Relaxed surfaces of CaTh3C2 (I4/mmm)

Miller indices refer to the conventional cell with roughly a = 5.2 Å, c = 10.6 Å. A slab's termination, or an adsorbate's site, needn't be the most stable one. Unless it was free, the lattice is the bulk crystal's, which may come from another functional.

A (001) slab (6 C, 3 Ca and 9 Th atoms), relaxed in r2SCAN with the first 6 atoms held:
18
Lattice="5.3074 0 0 0 5.3074 0 0 0 28.8704" pbc="T T F"
Th 0 0 13.041
Ca 2.654 2.654 13.041
C 0 0 15.483
Th 2.654 0 15.656
Th 0 2.654 15.656
C 2.654 2.654 15.83
Ca 0 0 7.964
Th 2.654 2.654 8.117
C 2.654 2.654 10.334
Th 2.654 0 10.444
Th 0 2.654 10.444
C 0 0 10.61
Th 2.654 2.654 18.231
Ca 0 0 18.286
C 2.654 2.654 20.674
C 0 0 20.776
Th 2.654 0 20.93
Th 0 2.654 20.93

A (112) slab (10 C, 5 Ca and 15 Th atoms), relaxed in r2SCAN with the first 12 atoms held:
30
Lattice="6.4379 0 0 0 7.5058 0 0 0 29.4427" pbc="T T F"
C 6.235 0 12.283
C 0.078 3.753 12.485
Ca 2.062 0 13.909
Th 5.281 1.876 13.909
Th 2.062 3.753 13.909
Th 5.281 5.629 13.909
C 4.047 3.753 15.332
C 4.328 0 15.534
Th 6.313 0 16.958
Th 3.094 1.876 16.958
Ca 6.313 3.753 16.958
Th 3.094 5.629 16.958
Ca 0.158 0 7.739
Th 0.288 3.753 7.944
Th 3.118 1.904 7.99
Th 3.118 5.602 7.99
C 2.313 0 9.222
C 2.229 3.753 9.323
Th 4.294 0 10.801
Ca 4.351 3.753 10.812
Th 1.073 1.886 10.907
Th 1.073 5.62 10.907
C 2.039 0 18.22
C 2.07 3.753 18.425
C 5.641 0 19.229
C 5.53 3.753 19.399
Th 0.574 1.88 19.721
Th 0.574 5.625 19.721
Ca 3.555 0 20.237
Th 3.459 3.753 20.271

A (312) slab (14 C, 7 Ca and 21 Th atoms), relaxed in r2SCAN:
42
Lattice="6.4379 0 0 -2.313 14.3216 0 0 0 26.7009" pbc="T T F"
Th 4.718 2.746 8.105
Ca 0.365 9.921 8.378
Th 5.31 6.123 8.825
Th 1.055 13.476 8.861
C 3.313 1.526 9.288
C -0.29 3.943 9.5
C 2.081 11.25 9.627
Th 4.238 12.303 9.893
Ca 2.122 5.144 9.964
Th 1.084 1.646 10.202
Th 3.132 8.825 10.289
C 4.253 6.517 10.806
C -0.313 13.494 10.879
Ca 4.271 0.757 11.633
Th -0.108 7.834 11.667
Th 0.947 11.414 11.831
Th 5.393 4.295 11.882
C 1.97 9.021 12.37
C 0.103 1.946 12.544
Th -1.354 13.946 13.313
Th 2.062 3.227 13.35
Th 3.165 6.83 13.388
Ca 4.125 10.388 13.35
C 4.022 4.509 14.157
C -0.158 11.755 14.331
Th 5.169 2.159 14.819
Th 0.865 9.362 14.87
Th 1.92 12.942 15.034
Ca -0.146 5.697 15.068
C 2.125 7.282 15.822
C 3.997 14.258 15.895
Th -1.32 11.951 16.412
Th 3.041 4.809 16.499
Ca 2.003 1.31 16.737
Th 4.012 8.473 16.808
C -0.269 9.526 17.074
C 4.415 2.511 17.201
C 0.812 4.928 17.413
Th 0.757 7.3 17.84
Th 5.253 0.331 17.876
Ca 1.447 10.854 18.323
Th -0.593 3.708 18.596

A (100) slab (10 C, 5 Ca and 15 Th atoms), relaxed in r2SCAN:
30
Lattice="5.3074 0 0 0 10.4617 0 0 0 26.2348" pbc="T T F"
Th 0 5.231 7.629
Ca 0 0 7.7
Th 2.654 2.67 7.974
C 0 2.845 7.996
C 0 7.617 7.996
Th 2.654 7.792 7.974
C 2.654 2.525 10.325
C 2.654 7.936 10.325
Th 2.654 0 10.509
Th 0 2.524 10.488
Ca 2.654 5.231 10.453
Th 0 7.938 10.488
Ca 0 0 13.117
Th 2.654 2.534 13.117
C 0 2.808 13.117
Th 0 5.231 13.117
C 0 7.654 13.117
Th 2.654 7.928 13.117
Th 2.654 0 15.726
Th 0 2.524 15.747
Th 0 7.938 15.747
Ca 2.654 5.231 15.782
C 2.654 2.525 15.91
C 2.654 7.936 15.91
C 0 2.845 18.238
C 0 7.617 18.238
Th 2.654 2.67 18.261
Th 2.654 7.792 18.261
Ca 0 0 18.535
Th 0 5.231 18.606

A (112) slab (10 C, 5 Ca and 15 Th atoms), relaxed in r2SCAN with the first 16 atoms held:
30
Lattice="6.4379 0 0 0 7.5058 0 0 0 30.6645" pbc="T T F"
Ca 2.062 0 12.283
Th 5.281 1.876 12.283
Th 2.062 3.753 12.283
Th 5.281 5.629 12.283
C 4.047 3.753 13.707
C 4.328 0 13.909
Th 6.313 0 15.332
Th 3.094 1.876 15.332
Ca 6.313 3.753 15.332
Th 3.094 5.629 15.332
C 1.859 0 16.756
C 2.141 3.753 16.958
Ca 4.125 0 18.382
Th 0.906 1.876 18.382
Th 4.125 3.753 18.382
Th 0.906 5.629 18.382
Th 4.761 0 8.891
Ca 4.577 3.753 9.12
Th 1.216 1.829 9.531
Th 1.216 5.677 9.531
C 2.674 0 9.649
C 6.229 0 10.734
C 0.021 3.753 10.864
C 6.166 3.753 19.8
C 6.396 0 19.93
C 3.513 0 21.016
Th 4.972 1.829 21.133
Th 4.972 5.677 21.133
Ca 1.611 3.753 21.545
Th 1.426 0 21.774

A (101) slab (12 C, 6 Ca and 18 Th atoms), relaxed in r2SCAN:
36
Lattice="6.4379 0 0 -2.0624 9.6711 0 0 0 29.8194" pbc="T T F"
Ca -1.349 9.401 7.662
Th -1.077 6.1 9.159
Th 3.407 1.65 9.255
C 0.037 8.252 9.276
C 4.597 3.724 9.696
Th 2.293 7.843 9.857
Th 0.246 2.686 10.046
C 4.159 6.808 11.116
C 2.219 1.941 11.332
Th 3.037 4.456 11.43
Th -0.903 9.157 11.373
Ca 4.367 1.015 12.531
Ca -0.054 5.745 12.485
Th 1.081 2.389 13.745
Th 3.195 7.322 13.702
C 2.27 4.831 13.879
C -2.029 9.602 13.868
Th 4.25 3.902 14.91
Th 0 8.738 14.91
C -0.207 2.974 15.941
C 2.029 7.874 15.951
Th 5.306 0.483 16.117
Th 0.981 5.416 16.074
Ca 2.116 2.06 17.334
Ca 4.133 6.79 17.289
Th 5.464 3.348 18.389
Th 0.903 8.319 18.447
C -0.157 5.864 18.487
C 4.341 0.997 18.704
Th 1.816 5.119 19.774
Th 4.144 9.633 19.962
C 3.903 4.081 20.124
C -0.037 9.224 20.543
Th 5.094 6.155 20.564
Th 3.139 1.705 20.66
Ca 1.349 8.074 22.157

A (301) slab (24 C, 12 Ca and 36 Th atoms), relaxed in r2SCAN:
72
Lattice="10.6148 0 0 -2.6537 15.9154 0 0 0 26.0862" pbc="T T F"
Ca -0.024 0.728 7.379
Th 7.767 2.709 8.345
Th 2.93 2.819 8.37
C -0.441 2.914 8.414
Th 0 5.246 8.434
Th 5.419 5.637 8.388
C 5.21 3.312 8.792
C -0.055 7.487 9.309
Th 2.602 7.848 9.284
C 5.063 7.781 9.301
Th 8.073 7.79 9.31
Ca 5.261 10.395 9.478
Ca -0.028 10.464 9.525
Th 5.365 15.429 10.13
Th -0.062 15.495 10.084
Th 2.65 12.918 10.212
Th 7.975 12.927 10.203
C 5.178 13.038 10.309
C -0.072 13.092 10.309
C 7.884 1.933 10.582
C 2.715 2.029 10.581
Th -0.003 2.132 10.721
Th 5.304 2.009 10.897
Ca 2.758 4.782 11.172
Ca 7.891 4.772 11.181
C 7.982 7.429 11.645
C 2.631 7.52 11.636
Th 5.317 7.414 11.75
Th -0.01 7.378 11.808
Th 7.919 9.886 12.205
Th 2.639 9.907 12.325
C 2.625 12.405 12.519
C 7.967 12.378 12.492
Th 0.011 12.442 12.723
Th 5.272 12.437 12.711
Ca 7.98 15.064 13.004
Ca 2.635 14.997 13.082
Th 2.643 1.704 13.363
Th 7.996 1.709 13.375
C 0.029 1.741 13.567
C 5.302 1.768 13.594
Th 0.015 4.238 13.762
Th 5.349 4.259 13.881
Th 7.951 6.732 14.336
Th 2.663 6.767 14.279
C 5.287 6.717 14.442
C 0.023 6.625 14.45
Ca -0.104 9.364 14.914
Ca 5.377 9.373 14.905
Th 7.965 12.137 15.189
Th 2.657 12.013 15.365
C -0.062 12.116 15.505
C 5.385 12.212 15.504
C 2.726 1.053 15.777
C 8.09 1.107 15.778
Th 0.004 1.227 15.874
Th 5.293 1.219 15.883
Th 0.062 14.566 16.003
Th 5.25 14.632 15.956
Ca 2.682 3.681 16.561
Ca 8.008 3.751 16.609
Th 0.051 6.298 16.803
Th 5.195 6.355 16.776
C 8.206 6.365 16.785
C 2.708 6.659 16.777
C 8.059 10.833 17.295
Th 7.849 8.508 17.698
Th 2.653 8.9 17.653
C 3.095 11.231 17.672
Th -0.276 11.327 17.716
Th 5.501 11.437 17.741
Ca 2.678 13.417 18.707

A (314) slab (16 C, 8 Ca and 24 Th atoms), relaxed in r2SCAN with the first 22 atoms held:
48
Lattice="6.4379 0 0 -2.0624 16.2031 0 0 0 28.2392" pbc="T T F"
Ca 4.25 2.329 12.048
Th 0 10.431 12.048
C 4.172 14.52 11.954
C 2.266 6.342 12.141
Th 1.031 4.068 12.754
Th 3.219 12.169 12.754
C 1.984 9.895 13.367
Th 4.25 5.806 13.46
Ca 0 13.908 13.46
C 0.078 1.717 13.554
Th 1.031 7.545 14.166
Th 3.219 15.646 14.166
C -0.203 5.27 14.779
Th 2.062 1.182 14.873
Ca 4.25 9.283 14.873
C 2.266 13.296 14.966
Th 5.281 2.92 15.579
Th 1.031 11.022 15.579
C 4.047 0.646 16.192
Ca 2.062 4.658 16.285
Th 4.25 12.76 16.285
C 0.078 8.671 16.379
Ca -1.42 15.807 7.749
Th 0.6 3.549 8.807
Th 3.566 1.544 8.908
Ca 2.693 11.163 9.135
C 0.162 15.715 9.614
C 5.098 3.133 9.822
Th 3.552 4.958 10.232
Th -0.984 13.331 10.235
Ca 0.438 7.073 10.418
Th 2.216 14.761 10.44
C 2.068 2.918 10.513
C 4.358 10.989 10.919
Th 0.752 0.7 11.182
Th 3.322 8.736 11.62
Th 1.077 14.421 16.796
Th 5.411 6.342 16.945
C -0.355 11.786 17.369
Ca 6.222 0.067 17.797
C 4.261 4.142 17.949
Th 1.896 8.191 17.92
Th 3.359 1.822 18.206
Th -1.131 9.768 18.289
C 1.1 5.761 18.397
C 4.01 7.461 18.658
Th -0.075 3.691 18.974
Th 3.138 5.501 19.619

A (323) slab (16 C, 8 Ca and 24 Th atoms), relaxed in r2SCAN with the first 19 atoms held:
48
Lattice="9.8885 0 0 -4.1098 10.9875 0 0 0 27.0125" pbc="T T F"
Th 4.273 5.444 11.472
Th 0.753 6.617 11.811
C 2.899 0.993 11.878
Ca -2.767 7.791 12.15
C 5.565 3.602 12.422
Th 3.602 8.965 12.489
Th 0.082 10.138 12.828
Th 0.671 0.325 13.167
C -1.292 5.688 13.235
Ca 7.04 1.498 13.506
Th 3.52 2.672 13.845
C 1.373 8.296 13.778
Th 0 3.846 14.184
Th 6.369 5.019 14.523
C 4.405 10.382 14.591
Ca 2.849 6.193 14.862
C 1.292 2.003 15.134
Th -0.671 7.366 15.201
Th 5.697 8.54 15.54
Ca 6.114 3.803 8.007
Th -1.07 6.625 8.28
Th 2.291 5.764 8.664
Ca 1.696 9.212 9.183
Th 5.268 8.048 9.367
C -2.196 8.034 9.558
C 0.219 5.333 9.736
C 7.099 2.441 9.786
Th 8.574 0.625 9.894
Th -2.008 10.376 9.976
C 2.952 7.284 10.257
Th 4.944 1.945 10.651
Ca 1.377 3.062 10.664
Th 7.788 4.333 11.094
C 5.651 9.844 11.099
C 4.302 4.186 15.845
Th 2.179 9.718 15.868
Ca -1.293 10.969 16.299
Th 9.095 0.987 16.426
C 6.802 0.87 16.646
C 7.046 6.741 16.768
Th 2.035 3.648 17.015
Th 5.398 2.503 17.211
C -0.12 8.696 17.264
C 2.273 5.986 17.461
Th 4.709 5.932 17.615
Ca -1.576 4.849 17.851
Th -2.177 8.289 18.335
Th 1.268 7.509 18.687

A (114) slab (20 C, 10 Ca and 30 Th atoms), relaxed in r2SCAN with the first 20 atoms held:
60
Lattice="7.5058 0 0 0 18.2974 0 0 0 26.3488" pbc="T T F"
C 3.753 7.466 11.959
C 0 16.615 11.959
Th 0 2.991 12.102
Ca 3.753 2.991 12.102
Ca 0 12.14 12.102
Th 3.753 12.14 12.102
C 0 7.664 12.244
C 3.753 16.813 12.244
Th 1.876 6.026 13.174
Th 5.629 6.026 13.174
Th 1.876 15.174 13.174
Th 5.629 15.174 13.174
C 0 4.387 14.105
C 3.753 13.536 14.105
Th 0 9.061 14.247
Ca 3.753 9.061 14.247
Ca 0 18.209 14.247
Th 3.753 18.209 14.247
C 3.753 4.585 14.389
C 0 13.734 14.389
Ca 0 0.25 7.871
Th 3.753 0.262 8.074
Th 1.758 11.786 8.928
Th 5.748 11.786 8.928
C 0 13.233 8.922
Th 1.938 3.037 9.071
Th 5.568 3.037 9.071
C 3.753 4.466 9.475
Th 3.753 6.664 9.723
C 3.753 1.48 9.933
Ca 0 6.419 9.941
Th 0 15.298 9.905
Ca 3.753 15.313 9.936
C 0 1.669 10.02
C 0 10.421 9.956
C 3.753 10.663 10.208
Th 1.882 18.233 11.036
Th 5.624 18.233 11.036
Th 1.854 9.175 11.245
Th 5.652 9.175 11.245
Th 1.854 2.876 15.103
Th 5.652 2.876 15.103
Th 1.882 12.115 15.313
Th 5.624 12.115 15.313
C 3.753 1.389 16.141
C 0 10.382 16.329
C 0 1.63 16.393
Ca 0 5.632 16.408
C 3.753 10.571 16.415
Ca 3.753 15.036 16.413
Th 0 15.051 16.443
Th 3.753 5.387 16.626
C 3.753 7.585 16.873
Th 1.938 9.014 17.278
Th 5.568 9.014 17.278
Th 1.758 0.266 17.421
Th 5.748 0.266 17.421
C 0 17.116 17.426
Th 3.753 11.789 18.275
Ca 0 11.801 18.477

A (110) slab (8 C, 4 Ca and 12 Th atoms), relaxed in r2SCAN with the first 12 atoms held:
24
Lattice="6.4379 0 0 -2.0624 6.0986 0 0 0 28.7551" pbc="T T F"
Th 0 0 11.563
C 4.454 1.424 11.563
Ca 2.188 3.049 11.563
C -0.078 4.675 11.563
Th 3.219 0 13.439
Th -1.031 3.049 13.439
Ca 0 0 15.316
C 4.172 1.626 15.316
Th 2.188 3.049 15.316
C 0.203 4.473 15.316
Th 3.219 0 17.192
Th -1.031 3.049 17.192
Th 1.785 3.338 7.325
Ca -1.75 5.874 7.424
C 0.1 4.547 8.204
C 2.936 2.513 9.047
Th 3.109 0.153 9.706
Th 5.226 3.104 9.706
Th -2.061 6.097 19.009
Ca 2.188 3.049 19.155
C 4.339 1.506 19.301
C 0.039 4.591 19.299
Th 3.219 0 20.726
Th -1.032 3.049 20.726

A (116) slab (14 C, 7 Ca and 21 Th atoms), relaxed in r2SCAN with the first 18 atoms held:
42
Lattice="7.5058 0 0 0 12.4145 0 0 0 27.3226" pbc="T T F"
C 0 10.04 11.606
C 3.753 10.186 11.92
Th 0 2.204 12.554
Ca 3.753 2.204 12.554
Th 1.876 8.411 12.554
Th 5.629 8.411 12.554
C 3.753 6.637 13.187
C 0 6.783 13.502
Th 1.876 5.008 14.135
Th 5.629 5.008 14.135
Ca 0 11.215 14.135
Th 3.753 11.215 14.135
C 0 3.233 14.769
C 3.753 3.379 15.083
Th 1.876 1.604 15.716
Th 5.629 1.604 15.716
Th 0 7.812 15.716
Ca 3.753 7.812 15.716
Ca 0 0 7.956
Th 3.753 0.138 8.101
Th 1.919 2.662 9.429
Th 5.587 2.662 9.429
Ca 3.753 9.201 9.417
Th 0 9.075 9.614
C 3.753 4.012 9.733
C 3.753 1.05 10.135
C 0 1.175 10.336
Th 3.753 5.905 10.897
Th 1.892 11.778 10.984
Th 5.614 11.778 10.984
Ca 0 5.704 11.054
C 3.753 12.292 16.293
C 0 12.315 16.353
Ca 0 4.348 17.311
Th 3.753 4.124 17.399
Th 1.848 10.845 17.367
Th 5.658 10.845 17.367
C 0 9.105 17.802
C 3.753 9.157 17.97
C 3.753 6.117 18.436
Th 2 7.574 18.709
Th 5.505 7.574 18.709
